Relaxed structures from a DFT study of these cases:
- the reaction C4H12NSi* + H2 → C4H13NSi + H* at a full inhibitor layer of bis(dimethylamino)dimethylsilane (bound by SiMe2(NMe2)2 → SiC4H12N* + C2H6N*; 1.3 per nm²) on bare W(110)
- H2 adsorbed on a full inhibitor layer of bis(dimethylamino)dimethylsilane (bound by SiMe2(NMe2)2 → SiC4H12N* + C2H6N*; 1.3 per nm²) on bare W(110)

They can include metastable forms and reference structures, such as a clean host or a free molecule. Learned potentials proposed many of the starting structures, and made any amorphous part.

A slab (C12H38N4Si2W84), relaxed in r2SCAN+rVV10 with the first 42 atoms held:
140
Lattice="12.9382 0 0 -5.9863 11.47 0 0 0 27.5" pbc="T T F"
W 3.862 0.273 6
W 11.586 0.819 6
W 6.373 1.365 6
W 1.159 1.912 6
W 8.883 2.458 6
W 3.669 3.004 6
W -1.545 3.55 6
W 6.179 4.096 6
W 0.965 4.643 6
W 8.69 5.189 6
W 3.476 5.735 6
W -1.738 6.281 6
W 5.986 6.827 6
W 0.772 7.374 6
W 8.497 7.92 6
W 3.283 8.466 6
W -1.931 9.012 6
W 5.793 9.558 6
W 0.579 10.104 6
W -4.635 10.651 6
W 3.09 11.197 6
W 0 0 8.235
W 7.724 0.546 8.235
W 2.51 1.092 8.235
W 10.235 1.639 8.235
W 5.021 2.185 8.235
W -0.193 2.731 8.235
W 7.531 3.277 8.235
W 2.317 3.823 8.235
W 10.042 4.37 8.235
W 4.828 4.916 8.235
W -0.386 5.462 8.235
W 7.338 6.008 8.235
W 2.124 6.554 8.235
W -3.09 7.101 8.235
W 4.635 7.647 8.235
W -0.579 8.193 8.235
W 7.145 8.739 8.235
W 1.931 9.285 8.235
W -3.283 9.832 8.235
W 4.441 10.378 8.235
W -0.772 10.924 8.235
W 3.871 0.271 10.447
W 11.575 0.797 10.472
W 6.381 1.38 10.497
W 1.151 1.932 10.462
W 8.875 2.443 10.48
W 3.668 2.993 10.48
W -1.544 3.55 10.45
W 6.184 4.099 10.491
W 0.972 4.644 10.476
W 8.689 5.197 10.485
W 3.47 5.717 10.479
W -1.728 6.298 10.475
W 5.989 6.835 10.461
W 0.787 7.382 10.461
W 8.484 7.909 10.476
W 3.298 8.479 10.468
W -1.932 9.004 10.472
W 5.79 9.555 10.47
W 0.573 10.107 10.474
W -4.64 10.649 10.463
W 3.075 11.19 10.489
W 2.505 1.091 12.634
W 10.236 1.637 12.593
W -0.199 2.698 12.6
W 10.098 4.379 12.58
W 4.79 4.919 12.587
W -0.358 5.456 12.585
W 2.109 6.581 12.612
W 4.644 7.635 12.596
W 7.159 8.711 12.624
W -3.311 9.86 12.593
W -0.794 10.932 12.581
W 6.954 11.462 12.609
W 7.725 0.58 12.739
W 5.004 2.201 12.695
W 7.496 3.314 12.709
W 7.42 6.018 12.712
W -3.044 7.092 12.725
W -0.601 8.225 12.728
W 1.908 9.278 12.654
W 2.293 3.833 12.804
W 4.464 10.375 12.783
N 7.592 4.683 14.465
N -1.84 7.712 14.483
H 9.742 4.557 14.732
H 7.626 1.391 14.789
H -2.744 9.641 14.792
Si 2.997 1.987 14.929
H 5.537 4.716 14.925
H -1.056 5.777 14.851
Si 2.544 10.342 14.876
H 5.585 2.397 14.993
H 0.27 2.673 15.097
N 2.167 3.641 15.088
N 4.391 10.439 15.052
H 10.535 1.073 15.253
C 8.797 4.68 15.296
H 4.553 8.339 15.313
C 6.498 4.854 15.428
C -1.279 6.705 15.396
C -2.336 8.786 15.356
C 7.851 0.546 15.486
H 0.249 4.411 15.483
H 6.061 9.243 15.533
H 12.025 0.177 15.55
C 0.803 3.482 15.617
H 3.809 4.889 15.55
C 10.939 0.16 15.699
C 4.739 2.135 15.654
C 4.981 9.261 15.716
H 2.227 5.631 15.758
H 8.899 5.626 15.846
C 2.795 4.703 15.887
H 6.522 5.861 15.863
H -0.361 7.073 15.87
H 6.913 0.333 15.999
H 8.762 3.849 16.012
H -3.132 8.413 16.014
H -1.525 9.201 15.972
H 1.154 0.702 16.114
H 4.964 1.149 16.065
H 8.552 0.989 16.199
H 6.563 4.116 16.238
H -1.997 6.436 16.183
H 2.316 8.187 16.171
C 2.207 0.917 16.289
H 0.893 9.218 16.306
C 1.985 9.217 16.3
H -3.249 11.432 16.308
H 4.756 2.861 16.471
H 11.049 3.174 16.619
H 0.828 3.229 16.685
H 10.725 0.157 16.778
H 4.793 9.296 16.798
H 2.802 4.436 16.953
H 2.321 1.387 17.274
H 2.336 9.594 17.268
H 11.125 3.19 17.359

A slab (C12H38N4Si2W84), relaxed in r2SCAN+rVV10 with the first 42 atoms held:
140
Lattice="12.9382 0 0 -5.9863 11.47 0 0 0 27.5" pbc="T T F"
W 3.862 0.273 6
W 11.586 0.819 6
W 6.373 1.365 6
W 1.159 1.912 6
W 8.883 2.458 6
W 3.669 3.004 6
W -1.545 3.55 6
W 6.179 4.096 6
W 0.965 4.643 6
W 8.69 5.189 6
W 3.476 5.735 6
W -1.738 6.281 6
W 5.986 6.827 6
W 0.772 7.374 6
W 8.497 7.92 6
W 3.283 8.466 6
W -1.931 9.012 6
W 5.793 9.558 6
W 0.579 10.104 6
W -4.635 10.651 6
W 3.09 11.197 6
W 0 0 8.235
W 7.724 0.546 8.235
W 2.51 1.092 8.235
W 10.235 1.639 8.235
W 5.021 2.185 8.235
W -0.193 2.731 8.235
W 7.531 3.277 8.235
W 2.317 3.823 8.235
W 10.042 4.37 8.235
W 4.828 4.916 8.235
W -0.386 5.462 8.235
W 7.338 6.008 8.235
W 2.124 6.554 8.235
W -3.09 7.101 8.235
W 4.635 7.647 8.235
W -0.579 8.193 8.235
W 7.145 8.739 8.235
W 1.931 9.285 8.235
W -3.283 9.832 8.235
W 4.441 10.378 8.235
W -0.772 10.924 8.235
W 3.872 0.271 10.447
W -1.544 3.551 10.449
W 11.574 0.796 10.472
W 6.381 1.38 10.498
W 1.151 1.932 10.462
W 8.875 2.443 10.479
W 3.668 2.993 10.48
W 6.184 4.099 10.492
W 0.972 4.644 10.476
W 8.688 5.197 10.485
W 3.47 5.717 10.479
W -1.728 6.298 10.474
W 5.988 6.835 10.462
W 0.787 7.382 10.461
W 8.484 7.908 10.477
W 3.298 8.479 10.469
W -1.932 9.003 10.472
W 5.79 9.555 10.47
W 0.573 10.107 10.474
W -4.64 10.649 10.463
W 3.076 11.191 10.489
W 2.504 1.089 12.632
W 10.235 1.637 12.592
W -0.199 2.697 12.597
W 10.097 4.38 12.578
W 4.789 4.92 12.589
W -0.358 5.457 12.584
W 2.109 6.58 12.612
W 4.644 7.636 12.596
W 7.159 8.711 12.625
W -3.31 9.859 12.593
W -0.794 10.931 12.582
W -5.983 11.461 12.609
W 7.724 0.581 12.735
W 5.004 2.202 12.698
W 7.496 3.313 12.71
W 7.42 6.017 12.714
W -3.044 7.092 12.724
W -0.601 8.225 12.728
W 1.91 9.279 12.653
W 2.292 3.834 12.804
W 4.464 10.376 12.786
N 7.606 4.677 14.469
N -1.84 7.71 14.483
H 9.762 4.559 14.716
H 7.622 1.39 14.803
H -1.052 5.777 14.849
H -2.755 9.634 14.792
Si 2.997 1.978 14.927
H 5.555 4.726 14.949
Si 2.551 10.353 14.874
H 5.583 2.413 14.97
H 0.264 2.641 15.078
N 2.153 3.624 15.089
N 4.395 10.456 15.056
H 10.527 1.095 15.251
C 8.821 4.677 15.287
H 4.573 8.359 15.326
C 6.522 4.849 15.444
C -1.275 6.704 15.394
C -2.337 8.783 15.356
H 12.024 0.206 15.537
C 7.845 0.544 15.499
H 0.224 4.378 15.466
H 6.072 9.276 15.548
C 4.742 2.143 15.637
C 0.784 3.454 15.605
H 3.786 4.879 15.56
C 10.94 0.184 15.695
C 4.992 9.286 15.728
H 2.199 5.612 15.771
H 8.924 5.623 15.836
C 2.773 4.686 15.895
H 6.56 5.853 15.886
H -0.358 7.073 15.867
H 6.905 0.322 16.004
H 4.982 1.162 16.048
H 8.799 3.843 16.004
H -3.127 8.408 16.019
H -1.526 9.206 15.966
H 1.176 0.675 16.129
H 2.325 8.171 16.122
H 8.539 0.983 16.22
H 6.59 4.105 16.247
H -1.991 6.434 16.183
C 2.228 0.903 16.295
H 0.894 9.19 16.262
C 1.987 9.197 16.269
H -3.217 11.424 16.311
H 4.761 2.873 16.451
H 0.8 3.198 16.673
H 10.735 0.181 16.775
H 4.799 9.323 16.808
H 2.78 4.413 16.96
H 2.324 9.555 17.249
H 2.345 1.375 17.279
H -0.461 10.704 18.179
H -1.123 11.041 18.163

A slab (C12H36N4Si2W84), relaxed in r2SCAN+rVV10 with the first 42 atoms held:
138
Lattice="12.9382 0 0 -5.9863 11.47 0 0 0 27.5" pbc="T T F"
W 3.862 0.273 6
W 11.586 0.819 6
W 6.373 1.365 6
W 1.159 1.912 6
W 8.883 2.458 6
W 3.669 3.004 6
W -1.545 3.55 6
W 6.179 4.096 6
W 0.965 4.643 6
W 8.69 5.189 6
W 3.476 5.735 6
W -1.738 6.281 6
W 5.986 6.827 6
W 0.772 7.374 6
W 8.497 7.92 6
W 3.283 8.466 6
W -1.931 9.012 6
W 5.793 9.558 6
W 0.579 10.104 6
W -4.635 10.651 6
W 3.09 11.197 6
W 0 0 8.235
W 7.724 0.546 8.235
W 2.51 1.092 8.235
W 10.235 1.639 8.235
W 5.021 2.185 8.235
W -0.193 2.731 8.235
W 7.531 3.277 8.235
W 2.317 3.823 8.235
W 10.042 4.37 8.235
W 4.828 4.916 8.235
W -0.386 5.462 8.235
W 7.338 6.008 8.235
W 2.124 6.554 8.235
W -3.09 7.101 8.235
W 4.635 7.647 8.235
W -0.579 8.193 8.235
W 7.145 8.739 8.235
W 1.931 9.285 8.235
W -3.283 9.832 8.235
W 4.441 10.378 8.235
W -0.772 10.924 8.235
W 3.871 0.271 10.446
W -1.544 3.551 10.449
W 11.574 0.797 10.473
W 6.381 1.38 10.497
W 1.151 1.932 10.462
W 8.875 2.443 10.479
W 3.668 2.993 10.479
W 6.184 4.099 10.492
W 0.972 4.644 10.476
W 8.688 5.197 10.485
W 3.47 5.717 10.479
W -1.728 6.299 10.474
W 5.989 6.835 10.463
W 0.788 7.383 10.46
W 8.484 7.908 10.477
W 3.299 8.478 10.468
W -1.932 9.004 10.472
W 5.79 9.555 10.471
W 0.573 10.107 10.472
W -4.64 10.65 10.463
W 3.076 11.19 10.489
W 2.504 1.091 12.634
W 10.234 1.638 12.592
W -0.2 2.699 12.597
W 10.097 4.382 12.579
W 4.789 4.918 12.589
W -0.359 5.458 12.583
W 2.108 6.581 12.611
W 4.644 7.634 12.597
W 7.159 8.711 12.624
W -3.31 9.861 12.593
W -0.794 10.932 12.579
W 6.954 11.462 12.61
W 7.725 0.58 12.736
W 5.005 2.202 12.695
W 7.496 3.313 12.71
W 7.42 6.017 12.716
W -3.044 7.093 12.726
W -0.6 8.226 12.728
W 1.906 9.278 12.653
W 2.292 3.834 12.804
W 4.464 10.375 12.786
N 7.605 4.675 14.469
N -1.838 7.719 14.483
H 9.762 4.57 14.718
H 7.628 1.384 14.785
H -2.736 9.651 14.789
Si 2.983 1.983 14.933
H 5.554 4.713 14.947
H -1.058 5.784 14.854
Si 2.537 10.333 14.88
H 5.567 2.392 14.994
H 0.25 2.669 15.074
N 2.149 3.635 15.088
N 4.385 10.435 15.056
H 10.525 1.07 15.264
C 8.818 4.675 15.289
H 4.55 8.335 15.319
C 6.519 4.837 15.443
C -1.279 6.713 15.398
C -2.331 8.795 15.354
C 7.839 0.536 15.483
H 0.228 4.407 15.464
H 6.056 9.242 15.538
H 12.017 0.173 15.552
C 0.778 3.477 15.603
H 3.792 4.874 15.563
C 10.932 0.156 15.705
C 4.722 2.139 15.66
C 4.977 9.258 15.721
H 2.214 5.628 15.75
H 8.915 5.618 15.845
C 2.774 4.696 15.89
H 6.553 5.838 15.891
H -0.36 7.079 15.871
H 6.893 0.325 15.98
H 8.801 3.837 15.999
H -3.127 8.426 16.013
H -1.518 9.21 15.968
H 1.135 0.708 16.121
H 4.95 1.16 16.084
H 8.531 0.974 16.208
H 6.588 4.088 16.242
H -1.997 6.447 16.186
H 2.317 8.185 16.189
C 2.19 0.915 16.293
H 0.891 9.213 16.322
C 1.984 9.216 16.312
H -3.272 11.427 16.311
H 4.742 2.876 16.468
H 0.79 3.22 16.67
H 10.723 0.147 16.785
H 4.789 9.293 16.802
H 2.769 4.433 16.957
H 2.31 1.382 17.279
H 2.336 9.598 17.277

A slab (C12H36N4Si2W84), relaxed in r2SCAN+rVV10 with the first 42 atoms held:
138
Lattice="12.9382 0 0 -5.9863 11.47 0 0 0 27.5" pbc="T T F"
W 3.862 0.273 6
W 11.586 0.819 6
W 6.373 1.365 6
W 1.159 1.912 6
W 8.883 2.458 6
W 3.669 3.004 6
W -1.545 3.55 6
W 6.179 4.096 6
W 0.965 4.643 6
W 8.69 5.189 6
W 3.476 5.735 6
W -1.738 6.281 6
W 5.986 6.827 6
W 0.772 7.374 6
W 8.497 7.92 6
W 3.283 8.466 6
W -1.931 9.012 6
W 5.793 9.558 6
W 0.579 10.104 6
W -4.635 10.651 6
W 3.09 11.197 6
W 0 0 8.235
W 7.724 0.546 8.235
W 2.51 1.092 8.235
W 10.235 1.639 8.235
W 5.021 2.185 8.235
W -0.193 2.731 8.235
W 7.531 3.277 8.235
W 2.317 3.823 8.235
W 10.042 4.37 8.235
W 4.828 4.916 8.235
W -0.386 5.462 8.235
W 7.338 6.008 8.235
W 2.124 6.554 8.235
W -3.09 7.101 8.235
W 4.635 7.647 8.235
W -0.579 8.193 8.235
W 7.145 8.739 8.235
W 1.931 9.285 8.235
W -3.283 9.832 8.235
W 4.441 10.378 8.235
W -0.772 10.924 8.235
W 3.872 0.271 10.447
W -1.544 3.551 10.449
W 11.574 0.797 10.473
W 6.381 1.38 10.497
W 1.151 1.932 10.463
W 8.875 2.443 10.479
W 3.668 2.994 10.48
W 6.184 4.1 10.492
W 0.972 4.644 10.476
W 8.688 5.197 10.486
W 3.47 5.717 10.479
W -1.728 6.299 10.474
W 5.989 6.835 10.463
W 0.788 7.383 10.46
W 8.484 7.908 10.478
W 3.299 8.478 10.469
W -1.932 9.004 10.472
W 5.79 9.555 10.471
W 0.573 10.107 10.473
W -4.64 10.65 10.463
W 3.076 11.19 10.489
W 2.505 1.091 12.635
W 10.234 1.637 12.592
W -0.2 2.698 12.597
W 10.097 4.381 12.579
W 4.789 4.919 12.589
W -0.359 5.458 12.583
W 2.108 6.582 12.612
W 4.644 7.635 12.597
W 7.159 8.711 12.624
W -3.31 9.86 12.593
W -0.794 10.932 12.58
W 6.954 11.462 12.61
W 7.725 0.58 12.735
W 5.005 2.202 12.694
W 7.495 3.312 12.71
W 7.42 6.017 12.716
W -3.044 7.093 12.726
W -0.6 8.226 12.727
W 1.907 9.278 12.654
W 2.292 3.834 12.804
W 4.464 10.375 12.785
N 7.604 4.675 14.469
N -1.839 7.718 14.483
H 9.76 4.566 14.718
H 7.629 1.383 14.788
H -2.736 9.651 14.789
Si 2.984 1.982 14.934
H 5.553 4.714 14.948
H -1.058 5.784 14.853
Si 2.539 10.332 14.88
H 5.567 2.394 14.996
H 0.251 2.663 15.075
N 2.147 3.634 15.089
N 4.387 10.436 15.056
H 10.524 1.072 15.263
C 8.818 4.676 15.289
H 4.555 8.337 15.318
C 6.518 4.838 15.443
C -1.279 6.712 15.398
C -2.33 8.795 15.355
C 7.839 0.534 15.486
H 0.223 4.401 15.461
H 6.06 9.246 15.537
H 12.016 0.178 15.551
C 0.776 3.473 15.602
H 3.787 4.879 15.562
C 10.932 0.159 15.705
C 4.722 2.139 15.661
C 4.981 9.26 15.72
H 2.206 5.625 15.757
H 8.917 5.62 15.842
C 2.77 4.695 15.892
H 6.552 5.839 15.892
H -0.361 7.079 15.871
H 6.892 0.322 15.981
H 8.799 3.84 16.001
H -3.126 8.426 16.014
H -1.517 9.21 15.968
H 1.136 0.703 16.116
H 4.951 1.158 16.083
H 8.53 0.971 16.212
H 6.588 4.09 16.243
H -1.998 6.446 16.185
H 2.322 8.183 16.188
C 2.19 0.914 16.292
H 0.895 9.209 16.321
C 1.987 9.213 16.311
H -3.27 11.427 16.312
H 4.742 2.872 16.472
H 0.787 3.218 16.67
H 10.722 0.15 16.784
H 4.793 9.295 16.802
H 2.769 4.429 16.958
H 2.305 1.382 17.278
H 2.339 9.596 17.276

A slab (C8H25N3SiW84), relaxed in r2SCAN+rVV10 with the first 42 atoms held:
121
Lattice="12.9382 0 0 -5.9863 11.47 0 0 0 27.5" pbc="T T F"
W 3.862 0.273 6
W 11.586 0.819 6
W 6.373 1.365 6
W 1.159 1.912 6
W 8.883 2.458 6
W 3.669 3.004 6
W -1.545 3.55 6
W 6.179 4.096 6
W 0.965 4.643 6
W 8.69 5.189 6
W 3.476 5.735 6
W -1.738 6.281 6
W 5.986 6.827 6
W 0.772 7.374 6
W 8.497 7.92 6
W 3.283 8.466 6
W -1.931 9.012 6
W 5.793 9.558 6
W 0.579 10.104 6
W -4.635 10.651 6
W 3.09 11.197 6
W 0 0 8.235
W 7.724 0.546 8.235
W 2.51 1.092 8.235
W 10.235 1.639 8.235
W 5.021 2.185 8.235
W -0.193 2.731 8.235
W 7.531 3.277 8.235
W 2.317 3.823 8.235
W 10.042 4.37 8.235
W 4.828 4.916 8.235
W -0.386 5.462 8.235
W 7.338 6.008 8.235
W 2.124 6.554 8.235
W -3.09 7.101 8.235
W 4.635 7.647 8.235
W -0.579 8.193 8.235
W 7.145 8.739 8.235
W 1.931 9.285 8.235
W -3.283 9.832 8.235
W 4.441 10.378 8.235
W -0.772 10.924 8.235
W 3.873 0.271 10.448
W 11.583 0.808 10.467
W 6.376 1.386 10.486
W 1.149 1.926 10.468
W 8.875 2.452 10.475
W 3.667 2.997 10.482
W -1.546 3.544 10.457
W 6.18 4.104 10.495
W 0.972 4.639 10.474
W 8.686 5.195 10.487
W 3.468 5.719 10.486
W -1.73 6.295 10.473
W 5.985 6.837 10.464
W 0.788 7.379 10.471
W 8.485 7.908 10.473
W 3.285 8.475 10.472
W -1.932 9.002 10.474
W 5.791 9.557 10.473
W 0.581 10.099 10.477
W -4.637 10.645 10.464
W 3.083 11.2 10.476
W 7.727 0.566 12.642
W 2.497 1.073 12.616
W 10.214 1.618 12.627
W -0.21 2.683 12.608
W 10.09 4.366 12.582
W 4.788 4.934 12.593
W -0.37 5.431 12.58
W 2.104 6.56 12.637
W 4.651 7.657 12.618
W 7.159 8.713 12.629
W -3.291 9.853 12.592
W 4.435 10.372 12.644
W -0.769 10.939 12.593
W 6.939 11.457 12.636
W 5.012 2.208 12.712
W 7.495 3.3 12.733
W 7.42 6.007 12.72
W -3.04 7.088 12.721
W -0.611 8.225 12.732
W 1.925 9.297 12.661
W 2.293 3.835 12.803
H 1.148 7.975 13.79
N 7.622 4.674 14.47
N -1.835 7.674 14.482
H 9.781 4.521 14.709
H -0.992 5.755 14.819
H -2.804 9.563 14.816
Si 3.06 1.971 14.9
H 5.671 2.404 14.921
H 5.576 4.741 14.962
H 0.316 2.602 15.102
N 2.198 3.603 15.086
C 8.842 4.664 15.281
C -1.237 6.672 15.375
C -2.327 8.738 15.37
H 0.269 4.337 15.497
H 3.827 4.868 15.544
C 6.544 4.861 15.452
C 4.825 2.116 15.579
C 0.837 3.416 15.623
H 2.242 5.588 15.783
H 8.963 5.615 15.817
H -0.326 7.061 15.846
C 2.821 4.664 15.891
H 6.59 5.867 15.884
H -1.504 9.191 15.939
H 5.087 1.13 15.967
H 8.814 3.836 16.001
H 1.249 0.617 16.051
H -3.078 8.342 16.065
C 2.295 0.86 16.237
H -1.937 6.369 16.164
H 6.613 4.122 16.259
H -3.13 11.395 16.253
H 4.841 2.836 16.401
H 0.871 3.157 16.688
H 2.846 4.383 16.953
H 2.39 1.326 17.226
